Relaxed surfaces of CoSi2Hf3Cu3 (P-62m)

Miller indices refer to the conventional cell with roughly a = 6.3 Å, c = 3.8 Å. A slab's termination, or an adsorbate's site, needn't be the most stable one. Unless it was free, the lattice is the bulk crystal's, which may come from another functional.

A (0001) slab (6 Co, 18 Cu, 18 Hf and 12 Si atoms), relaxed in r2SCAN+rVV10 with the first 18 atoms held:
54
Lattice="6.2368 0 0 0 10.7988 0 0 0 24.8411" pbc="T T F"
Hf 3.754 0 11.436
Co 6.234 0 11.436
Hf 1.243 2.151 11.436
Hf 4.361 3.249 11.436
Hf 0.636 5.399 11.436
Co 3.116 5.399 11.436
Hf 4.361 7.55 11.436
Hf 1.243 8.648 11.436
Cu 1.522 0 13.405
Cu 5.475 1.319 13.405
Si 3.119 1.8 13.405
Si 0 3.599 13.405
Cu 2.357 4.081 13.405
Cu 4.64 5.399 13.405
Cu 2.357 6.718 13.405
Si 0 7.199 13.405
Si 3.119 8.999 13.405
Cu 5.475 9.48 13.405
Co 6.222 0 7.357
Co 3.104 5.399 7.357
Hf 3.689 0 7.545
Hf 0.571 5.399 7.545
Hf 1.279 2.206 7.562
Hf 4.397 3.193 7.562
Hf 4.397 7.606 7.562
Hf 1.279 8.593 7.562
Cu 1.504 0 9.442
Cu 5.485 1.305 9.45
Cu 2.367 4.095 9.45
Cu 4.623 5.399 9.442
Cu 2.367 6.704 9.45
Cu 5.485 9.494 9.45
Si 3.12 1.796 9.482
Si 0.002 3.603 9.482
Si 0.002 7.196 9.482
Si 3.12 9.003 9.482
Hf 3.694 0 15.383
Co 6.236 0 15.415
Hf 1.272 2.201 15.384
Hf 4.39 3.198 15.384
Hf 0.575 5.399 15.383
Co 3.117 5.399 15.415
Hf 4.39 7.601 15.384
Hf 1.272 8.597 15.384
Cu 1.553 0 17.208
Cu 5.46 1.344 17.212
Cu 2.342 4.056 17.212
Cu 4.672 5.399 17.208
Cu 2.342 6.743 17.212
Cu 5.46 9.455 17.212
Si 3.116 1.799 17.425
Si 6.234 3.6 17.425
Si 6.234 7.199 17.425
Si 3.116 8.999 17.425

A (11-21) slab (6 Co, 18 Cu, 18 Hf and 12 Si atoms, net moment 2.1 μB), relaxed in r2SCAN+rVV10 with the first 18 atoms held:
54
Lattice="7.3738 0 0 0.5334 7.3545 0 0 0 28.4735" pbc="T T F"
Cu 7.245 0.139 12.389
Co 2.1 5.67 12.416
Hf 5.25 2.284 12.917
Cu 2.506 3.298 13.044
Cu 4.437 5.094 13.044
Hf 2.615 0.347 13.392
Hf 7.372 4.772 13.392
Si 0.514 2.091 13.64
Si 5.785 6.993 13.64
Cu 2.506 5.234 14.833
Co 4.201 3.411 14.86
Hf 7.351 0.024 15.361
Cu 4.607 1.038 15.488
Cu 6.538 2.834 15.488
Hf 2.1 2.513 15.837
Hf 5.249 5.442 15.837
Si 0.513 4.734 16.085
Si 3.149 7.186 16.085
Co 4.849 2.714 7.431
Cu 3.204 4.483 7.724
Hf 1.085 6.762 8.181
Cu 5.219 0.445 8.273
Cu 7.086 2.182 8.273
Si 1.041 4.091 8.528
Si 3.752 6.612 8.528
Hf 2.699 1.882 8.587
Hf 5.835 4.798 8.587
Co 6.867 0.545 9.977
Cu 5.148 2.393 10.005
Hf 3.122 4.571 10.453
Cu 0.418 5.533 10.611
Cu 2.359 7.338 10.611
Hf 0.522 2.632 10.93
Hf 5.244 7.024 10.93
Si 3.151 1.911 11.216
Si 5.773 4.35 11.216
Cu 4.618 2.962 17.291
Co 6.3 1.154 17.36
Hf 2.608 5.124 17.829
Cu 1.261 0.586 17.933
Cu 7.232 6.14 17.933
Hf 4.185 0.253 18.27
Hf 7.352 3.199 18.27
Si 2.615 2.475 18.526
Si 5.249 4.926 18.526
Cu 6.645 0.783 19.819
Co 1.526 6.288 19.753
Hf 4.705 2.87 20.188
Cu 1.899 3.954 20.292
Cu 3.826 5.746 20.292
Hf 1.995 0.97 20.637
Hf 6.796 5.435 20.637
Si 4.608 0.273 21.062
Si 7.302 2.779 21.062

A (20-21) slab (10 Co, 30 Cu, 30 Hf and 20 Si atoms, net moment 1.9 μB), relaxed in r2SCAN+rVV10 with the first 28 atoms held:
90
Lattice="10.0439 0 0 3.8728 11.8538 0 0 0 26.1339" pbc="T T F"
Si 7.352 4.16 11.211
Si 9.288 10.087 11.211
Hf 9.29 2.222 11.294
Hf 11.226 8.149 11.294
Cu 1.857 1.073 11.954
Cu 3.794 7 11.954
Hf 4.645 0.459 12.615
Hf 6.581 6.385 12.615
Si 7.352 0.88 12.696
Si 9.288 6.807 12.696
Cu 3.275 3.012 13.04
Cu 5.211 8.939 13.04
Co 10.829 3.023 13.065
Cu 8.816 4.483 13.093
Hf 11.603 5.385 13.067
Co 12.766 8.95 13.065
Cu 10.752 10.41 13.093
Hf 13.539 11.312 13.067
Si 4.266 5.168 13.438
Si 6.203 11.095 13.438
Hf 6.204 3.23 13.521
Hf 8.141 9.157 13.521
Cu 8.816 2.081 14.18
Cu 10.752 8.008 14.18
Hf 1.559 1.467 14.841
Hf 3.495 7.394 14.841
Si 4.266 1.889 14.923
Si 6.203 7.815 14.923
Cu 10.023 5.066 7.8
Si 5.339 4.791 8.085
Si 7.294 10.727 8.082
Hf 2.698 4.347 8.332
Hf 4.663 10.254 8.369
Co 6.848 0.816 8.458
Co 8.763 6.92 8.533
Cu 4.921 2.527 8.738
Hf 7.66 3.425 8.694
Cu 11.295 6.963 8.683
Cu 6.845 8.477 8.743
Hf 9.603 9.341 8.69
Cu 9.304 1.01 8.75
Si 10.416 3.043 8.806
Si 12.337 9.08 8.819
Hf 2.297 1.164 9.093
Hf 4.213 7.114 9.095
Cu 4.885 0.047 9.674
Cu 6.807 5.976 9.657
Hf 9.657 5.339 10.391
Hf 11.619 11.227 10.402
Si 2.325 5.8 10.495
Si 4.263 11.72 10.495
Co 3.857 1.998 10.791
Cu 6.381 1.973 10.785
Hf 4.645 4.369 10.849
Co 5.79 7.92 10.782
Cu 8.315 7.918 10.807
Cu 1.838 3.462 10.869
Cu 3.771 9.389 10.88
Hf 6.586 10.303 10.863
Hf 6.583 0.471 15.278
Co 7.746 4 15.346
Cu 10.243 3.993 15.254
Cu 5.697 5.474 15.345
Hf 8.503 6.378 15.276
Co 9.682 9.94 15.345
Cu 12.178 9.924 15.264
Cu 7.645 11.417 15.325
Si 9.296 0.248 15.637
Si 11.22 6.166 15.64
Hf 3.06 4.188 15.733
Hf 5.034 10.126 15.746
Cu 5.768 3.039 16.462
Cu 7.709 8.957 16.474
Hf 8.551 2.422 17.039
Hf 10.44 8.34 17.033
Si 1.217 2.872 17.312
Si 3.062 8.723 17.332
Hf 3.581 1.469 17.443
Cu 7.183 5.059 17.389
Cu 2.763 6.425 17.384
Hf 5.507 7.397 17.436
Cu 9.171 11.012 17.39
Cu 0.807 0.551 17.453
Co 6.7 10.878 17.594
Co 4.628 4.806 17.682
Hf 10.026 5.206 17.764
Hf 12.014 11.159 17.797
Si 8.18 7.128 18.049
Si 6.275 1.238 18.05
Cu 4.585 10.122 18.33

A (21-31) slab (6 Co, 18 Cu, 18 Hf and 12 Si atoms, net moment 0.7 μB), relaxed in r2SCAN+rVV10 with the first 23 atoms held:
54
Lattice="7.3738 0 0 1.5653 9.9212 0 0 0 25.5681" pbc="T T F"
Cu 0.941 1.207 10.8
Co 2.1 8.672 10.82
Si 3.685 4.901 11.124
Hf 3.684 2.16 11.176
Hf 1.047 4.155 11.191
Hf 5.271 6.994 11.912
Cu 5.677 4.108 12.212
Cu 2.336 6.596 12.17
Si 5.785 9.654 12.332
Co 7.372 5.88 12.632
Cu 7.778 8.336 12.612
Si 1.583 2.109 12.936
Hf 6.32 1.363 13.003
Hf 3.148 9.289 12.988
Hf 3.169 4.202 13.724
Cu 3.575 1.316 14.024
Cu 7.608 3.804 13.982
Si 3.684 6.862 14.144
Co 5.271 3.087 14.444
Cu 5.677 5.543 14.424
Si 8.421 9.238 14.748
Hf 1.047 6.497 14.799
Hf 5.783 8.492 14.815
Si 6.267 0.555 7.411
Hf 5.206 9.793 7.727
Hf 7.945 7.847 7.813
Hf 0.559 2.552 8.372
Si 1.064 5.276 8.515
Cu 4.961 2.196 8.618
Cu 2.476 9.682 8.622
Co 2.656 1.528 9.02
Cu 3.016 3.942 9.042
Si 5.73 7.633 9.223
Hf 5.839 4.934 9.422
Hf 3.098 6.917 9.431
Hf 7.356 9.765 10.153
Cu 7.756 6.882 10.408
Cu 4.445 9.362 10.351
Si 6.335 2.526 10.527
Hf 1.044 1.451 15.552
Cu 5.539 1.06 15.794
Cu 3.045 8.484 15.765
Cu 3.611 2.811 16.107
Si 1.631 4.037 16.088
Co 3.3 0.406 16.412
Hf 6.371 3.71 16.586
Hf 3.698 5.742 16.556
Si 6.29 6.452 16.772
Hf 7.91 8.662 17.286
Cu 1.055 5.868 17.438
Cu 4.896 8.197 17.429
Si 6.827 1.364 17.831
Cu 2.936 9.889 17.85
Co 2.678 7.502 18.176

A (20-21) slab (10 Co, 30 Cu, 30 Hf and 20 Si atoms), relaxed in r2SCAN+rVV10 with the first 32 atoms held:
90
Lattice="10.0439 0 0 3.8728 11.8538 0 0 0 25.4729" pbc="T T F"
Cu 1.857 1.073 11.293
Cu 3.794 7 11.293
Hf 4.645 0.459 11.954
Si 7.352 0.88 12.035
Hf 6.581 6.385 11.954
Si 9.288 6.807 12.035
Cu 3.275 3.012 12.379
Co 10.829 3.023 12.404
Cu 8.816 4.483 12.432
Hf 11.603 5.385 12.406
Cu 5.211 8.939 12.379
Co 12.766 8.95 12.404
Cu 10.752 10.41 12.432
Hf 13.539 11.312 12.406
Si 4.266 5.168 12.777
Si 6.203 11.095 12.777
Hf 6.204 3.23 12.86
Hf 8.141 9.157 12.86
Cu 8.816 2.081 13.519
Cu 10.752 8.008 13.519
Hf 1.559 1.467 14.18
Hf 3.495 7.394 14.18
Si 4.266 1.889 14.262
Si 6.203 7.815 14.262
Hf 6.581 0.467 14.633
Co 7.744 4.031 14.631
Cu 10.233 4.02 14.606
Hf 8.517 6.394 14.633
Cu 12.17 9.947 14.606
Co 9.68 9.958 14.631
Cu 5.73 5.491 14.658
Cu 7.666 11.418 14.658
Si 5.364 4.802 7.423
Si 7.3 10.729 7.423
Hf 2.742 4.315 7.712
Hf 4.678 10.242 7.712
Co 6.851 0.82 7.792
Co 8.788 6.747 7.792
Cu 9.317 1.075 8.102
Cu 4.931 2.533 8.072
Si 10.394 3.173 8.146
Hf 7.651 3.399 8.069
Cu 11.253 7.002 8.102
Cu 6.868 8.46 8.072
Si 12.331 9.1 8.146
Hf 9.587 9.326 8.069
Hf 2.27 1.19 8.417
Hf 4.207 7.117 8.417
Cu 4.896 0.042 9.006
Cu 6.832 5.969 9.006
Hf 9.684 5.32 9.732
Hf 11.621 11.247 9.732
Si 2.328 5.807 9.828
Si 4.264 11.734 9.828
Co 3.849 1.996 10.107
Cu 6.379 1.973 10.13
Co 5.786 7.923 10.107
Cu 8.316 7.9 10.13
Cu 1.846 3.473 10.218
Hf 4.659 4.379 10.196
Cu 3.783 9.4 10.218
Hf 6.595 10.306 10.196
Si 7.359 4.155 10.567
Si 9.295 10.082 10.567
Hf 9.317 2.244 10.666
Hf 11.254 8.171 10.666
Si 9.293 0.252 14.977
Si 11.229 6.179 14.977
Hf 3.099 4.202 15.075
Hf 5.035 10.129 15.075
Cu 5.792 3.039 15.792
Cu 7.728 8.966 15.792
Hf 8.506 2.441 16.349
Hf 10.442 8.368 16.349
Si 1.126 2.806 16.646
Si 3.062 8.733 16.646
Cu 7.228 5.073 16.713
Cu 9.164 11 16.713
Cu 0.795 0.519 16.786
Hf 3.577 1.5 16.803
Cu 2.731 6.446 16.786
Hf 5.513 7.427 16.803
Co 4.766 4.945 16.939
Co 6.702 10.872 16.939
Hf 10.093 5.237 17.148
Hf 12.029 11.164 17.148
Si 6.269 1.22 17.389
Si 8.205 7.147 17.389
Cu 2.651 4.182 17.672
Cu 4.587 10.109 17.672

A (21-31) slab (6 Co, 18 Cu, 18 Hf and 12 Si atoms, net moment 0.9 μB), relaxed in r2SCAN+rVV10 with the first 18 atoms held:
54
Lattice="7.3738 0 0 1.5653 9.9212 0 0 0 25.1509" pbc="T T F"
Hf 2.636 5.45 11.124
Cu 3.042 2.564 11.424
Cu 7.075 5.051 11.382
Si 3.15 8.109 11.543
Co 4.737 4.335 11.844
Cu 5.144 6.791 11.823
Si 6.322 0.564 12.148
Hf 7.887 7.745 12.199
Hf 5.25 9.74 12.215
Hf 0.534 2.657 12.936
Cu 4.973 2.259 13.194
Cu 2.506 9.693 13.236
Si 1.049 5.317 13.355
Cu 3.042 3.999 13.635
Co 2.636 1.543 13.656
Hf 5.786 4.953 14.011
Hf 3.149 6.948 14.027
Si 5.786 7.693 13.96
Hf 5.27 1.078 7.654
Si 5.757 3.676 7.818
Cu 2.314 0.849 7.946
Cu 7.202 8.229 7.986
Co 1.7 9.766 8.105
Cu 7.701 2.348 8.288
Si 3.039 6.105 8.392
Hf 3.159 3.403 8.627
Hf 7.788 5.347 8.648
Hf 4.654 8.179 9.245
Cu 5.08 5.323 9.534
Cu 1.766 7.769 9.572
Si 3.722 0.946 9.772
Co 6.768 7.129 10.002
Cu 7.27 9.601 10.049
Si 1.049 3.359 10.337
Hf 1.048 0.603 10.411
Hf 5.768 2.615 10.439
Hf 7.332 9.783 14.724
Cu 7.775 6.9 15.011
Cu 4.463 9.402 14.999
Si 6.299 2.524 15.142
Cu 0.945 1.242 15.369
Co 2.117 8.727 15.495
Hf 1.076 4.122 15.837
Hf 3.673 2.116 15.929
Si 3.676 4.893 15.937
Hf 5.286 7.048 16.497
Cu 5.765 4.181 16.727
Cu 2.315 6.667 16.687
Cu 7.815 8.327 17.132
Si 5.851 9.626 17.154
Hf 6.465 1.311 17.44
Co 7.394 5.911 17.447
Hf 3.194 9.405 17.486
Si 1.549 2.142 17.611

A (10-11) slab (8 Co, 24 Cu, 24 Hf and 16 Si atoms), relaxed in r2SCAN+rVV10:
72
Lattice="6.2368 0 0 0 13.364 0 0 0 27.7234" pbc="T T F"
Cu 4.595 10.334 7.804
Hf 1.188 6.514 8.05
Hf 4.235 13.189 8.082
Si 6.225 8.806 8.438
Si 3.005 2.149 8.47
Cu 5.363 2.588 8.509
Cu 2.34 9.276 8.468
Co 0.123 4.672 9.057
Hf 0.638 11.406 9.144
Co 3.084 11.441 9.144
Hf 3.71 4.697 9.176
Si 0.049 0.644 9.504
Si 3.225 7.315 9.477
Cu 2.331 0.287 9.926
Cu 5.505 6.915 9.902
Hf 1.288 2.927 10.446
Hf 4.389 9.647 10.398
Cu 1.559 5.841 10.699
Cu 4.656 12.537 10.729
Hf 4.383 2.053 10.996
Hf 1.256 8.724 10.963
Cu 5.493 4.758 11.466
Cu 2.352 11.442 11.49
Si 3.153 4.365 11.77
Si 0.019 11.044 11.752
Hf 3.762 6.977 12.232
Hf 0.599 0.293 12.258
Co 3.126 0.299 12.269
Co 0.024 6.976 12.253
Si 6.231 2.896 12.824
Si 3.113 9.576 12.801
Cu 2.362 2.501 13.087
Cu 5.48 9.178 13.058
Hf 1.252 5.213 13.525
Hf 4.379 11.872 13.552
Cu 4.651 1.432 13.871
Cu 1.533 8.119 13.852
Hf 4.37 4.338 14.198
Hf 1.26 11.043 14.172
Cu 5.48 7.051 14.636
Cu 2.362 0.373 14.666
Si 3.113 6.655 14.9
Si 6.232 13.34 14.922
Hf 0.643 2.574 15.491
Co 3.142 2.575 15.47
Co 0.008 9.252 15.455
Hf 3.718 9.258 15.466
Si 0.035 5.186 15.953
Si 3.137 11.87 15.972
Cu 5.47 11.473 16.234
Cu 2.374 4.794 16.257
Hf 1.265 7.498 16.728
Hf 4.374 0.827 16.76
Cu 4.678 3.71 17.024
Cu 1.538 10.378 16.995
Hf 4.407 6.624 17.277
Hf 1.27 13.268 17.326
Cu 2.386 2.635 17.82
Cu 5.449 9.264 17.798
Si 0.106 2.236 18.246
Si 3.168 8.907 18.219
Hf 0.592 4.853 18.548
Hf 3.757 11.509 18.58
Co 6.202 11.474 18.58
Co 3.238 4.877 18.664
Cu 2.246 6.963 19.214
Cu 5.459 0.275 19.255
Si 3.107 0.745 19.286
Si 6.125 7.402 19.254
Hf 1.116 9.726 19.642
Hf 4.306 3.038 19.673
Cu 1.476 12.581 19.92

A (10-11) slab (4 Co, 12 Cu, 12 Hf and 8 Si atoms, net moment 0.7 μB), relaxed in r2SCAN+rVV10 with the first 14 atoms held:
36
Lattice="6.2368 0 0 -3.1184 6.682 0 0 0 27.4" pbc="T T F"
Cu -0.761 4.732 11.458
Si 3.119 4.343 11.741
Hf 0.636 0.275 12.271
Co 3.116 0.275 12.271
Si 0 2.889 12.801
Cu 2.357 2.5 13.085
Hf 1.243 5.219 13.538
Cu 4.64 1.434 13.862
Hf -1.875 4.332 14.185
Cu 2.357 0.369 14.638
Si 3.119 6.662 14.922
Hf 0.636 2.594 15.452
Co 3.116 2.594 15.452
Si 0 5.208 15.982
Cu 1.483 3.586 7.791
Hf 1.169 6.422 8.064
Si 3.116 2.072 8.438
Cu -0.781 2.538 8.464
Co -0.028 4.702 9.122
Hf 3.767 4.68 9.134
Si 0.07 0.594 9.517
Cu 2.363 0.237 9.919
Hf 1.268 2.922 10.396
Cu 1.534 5.83 10.716
Hf 4.371 2.028 10.986
Cu 2.352 4.811 16.271
Hf 4.367 0.853 16.729
Cu -1.584 3.717 17.021
Hf -1.846 6.638 17.297
Cu 2.348 2.645 17.808
Si 0.072 2.241 18.237
Hf 0.571 4.856 18.561
Co 3.231 4.874 18.676
Cu 5.357 0.284 19.202
Si 2.993 0.72 19.251
Hf 4.243 2.991 19.661

A (30-31) slab (8 Co, 24 Cu, 24 Hf and 16 Si atoms, net moment 0.2 μB), relaxed in r2SCAN+rVV10 with the first 25 atoms held:
72
Lattice="6.2368 0 0 -3.1184 12.9851 0 0 0 28.095" pbc="T T F"
Hf 1.243 2.686 11.912
Cu -0.761 4.822 11.973
Si 0 0.293 12.41
Si 3.119 4.621 12.411
Cu 1.522 8.95 12.411
Cu 2.357 0.093 12.848
Hf 4.361 2.229 12.91
Hf -2.482 10.74 13.229
Co -0.003 10.74 13.229
Hf 1.243 6.266 13.548
Cu -0.761 8.402 13.61
Si 0 3.873 14.047
Si 3.119 8.201 14.048
Cu 1.522 12.53 14.048
Cu 2.357 3.673 14.485
Hf 4.361 5.809 14.547
Hf 0.636 1.335 14.866
Co 3.116 1.335 14.866
Hf 1.243 9.846 15.185
Cu -0.761 11.982 15.247
Cu 4.64 3.125 15.684
Si 0 7.453 15.684
Si 3.119 11.781 15.685
Cu 2.357 7.253 16.122
Hf -1.875 9.389 16.184
Si 3.066 2.608 7.448
Cu -1.679 11.196 7.803
Cu 5.35 2.343 8.116
Hf 1.212 4.469 8.136
Co 0.062 0.093 8.207
Hf 3.676 0.076 8.36
Hf -1.796 8.519 8.842
Cu 2.387 10.763 8.79
Si 3.157 6.164 8.958
Si 0.118 10.401 8.981
Cu 1.513 1.83 9.131
Cu -0.758 5.949 9.583
Hf 1.302 8.062 9.641
Hf 3.765 3.663 9.905
Co 0.021 3.589 9.95
Hf -1.83 12.08 10.295
Cu 5.475 1.215 10.359
Si 3.122 1.065 10.775
Cu 1.534 5.393 10.759
Si 3.115 9.703 10.803
Cu -0.745 9.515 11.222
Hf 1.221 11.63 11.283
Co 0.001 7.18 11.521
Hf 3.734 7.144 11.6
Hf 0.606 4.933 16.487
Co 3.122 4.879 16.595
Hf 4.329 0.446 16.79
Cu 2.364 2.551 16.867
Si -0.003 2.368 17.303
Cu -1.592 6.681 17.338
Si -0.003 11.019 17.307
Cu 2.359 10.844 17.718
Hf 1.284 0.015 17.822
Co 3.13 8.502 18.149
Hf 0.64 8.424 18.198
Hf 4.41 3.969 18.478
Cu 2.35 6.138 18.508
Cu -1.6 10.268 18.955
Si 3.116 1.616 19.145
Si 0.016 5.918 19.129
Cu 5.434 1.252 19.234
Hf 1.34 3.603 19.208
Hf 0.616 11.986 19.698
Co 3.253 12.007 19.914
Hf 4.325 7.616 19.957
Cu 2.226 9.756 19.988
Si -0.078 9.491 20.656

A (30-31) slab (8 Co, 24 Cu, 24 Hf and 16 Si atoms, net moment 0.6 μB), relaxed in r2SCAN+rVV10 with the first 27 atoms held:
72
Lattice="6.2368 0 0 -3.1184 12.9851 0 0 0 27.7754" pbc="T T F"
Si 0 0.293 11.592
Si 3.119 4.621 11.592
Cu 1.522 8.95 11.592
Cu 2.357 0.093 12.03
Hf 4.361 2.229 12.091
Hf -2.482 10.74 12.41
Co -0.003 10.74 12.41
Hf 1.243 6.266 12.73
Cu -0.761 8.402 12.791
Si 0 3.873 13.229
Si 3.119 8.201 13.229
Cu 1.522 12.53 13.229
Cu 2.357 3.673 13.667
Hf 4.361 5.809 13.728
Hf 0.636 1.335 14.047
Co 3.116 1.335 14.047
Hf 1.243 9.846 14.367
Cu -0.761 11.982 14.428
Cu 4.64 3.125 14.866
Si 0 7.453 14.865
Si 3.119 11.781 14.866
Cu 2.357 7.253 15.303
Hf -1.875 9.389 15.365
Hf 0.636 4.915 15.684
Co 3.116 4.915 15.684
Hf 4.361 0.44 16.003
Cu 2.357 2.577 16.065
Co 0.088 0.046 7.436
Hf 0.622 12.965 7.672
Cu 2.323 10.79 8.039
Hf -1.84 8.483 8.061
Si 0.01 10.408 8.144
Si 3.128 6.122 8.175
Cu 1.533 1.688 8.458
Hf 1.289 8.072 8.846
Cu -0.828 5.93 8.866
Co 0.107 3.593 8.953
Hf 3.668 3.609 9.159
Cu 5.471 1.285 9.497
Hf -1.81 12.036 9.452
Cu 1.534 5.41 9.891
Si 3.163 1.052 9.998
Si 3.115 9.697 9.986
Cu -0.753 9.519 10.414
Hf 1.219 11.61 10.493
Co 0.01 7.175 10.716
Hf 3.752 7.156 10.802
Hf 1.247 2.679 11.102
Cu -0.752 4.774 11.114
Si 0.003 2.395 16.518
Cu -1.593 6.714 16.495
Si -0.001 11.041 16.498
Cu 2.362 10.857 16.947
Hf 1.269 0.005 16.989
Hf 0.634 8.508 17.288
Co 3.141 8.485 17.374
Hf 4.352 4.035 17.668
Cu 2.376 6.143 17.663
Si 0.043 5.961 18.073
Si 3.198 1.659 18.245
Cu -1.58 10.247 18.196
Cu 5.484 1.34 18.522
Hf 1.312 3.603 18.593
Hf 0.565 12.014 18.909
Co 3.169 11.994 19.085
Hf 4.396 7.572 19.24
Cu 2.277 9.688 19.223
Cu 1.439 0.872 19.487
Si 3.085 5.212 19.913
Si -0.004 9.512 19.92
Cu -0.825 5.089 20.011
Hf 1.305 7.162 20.035
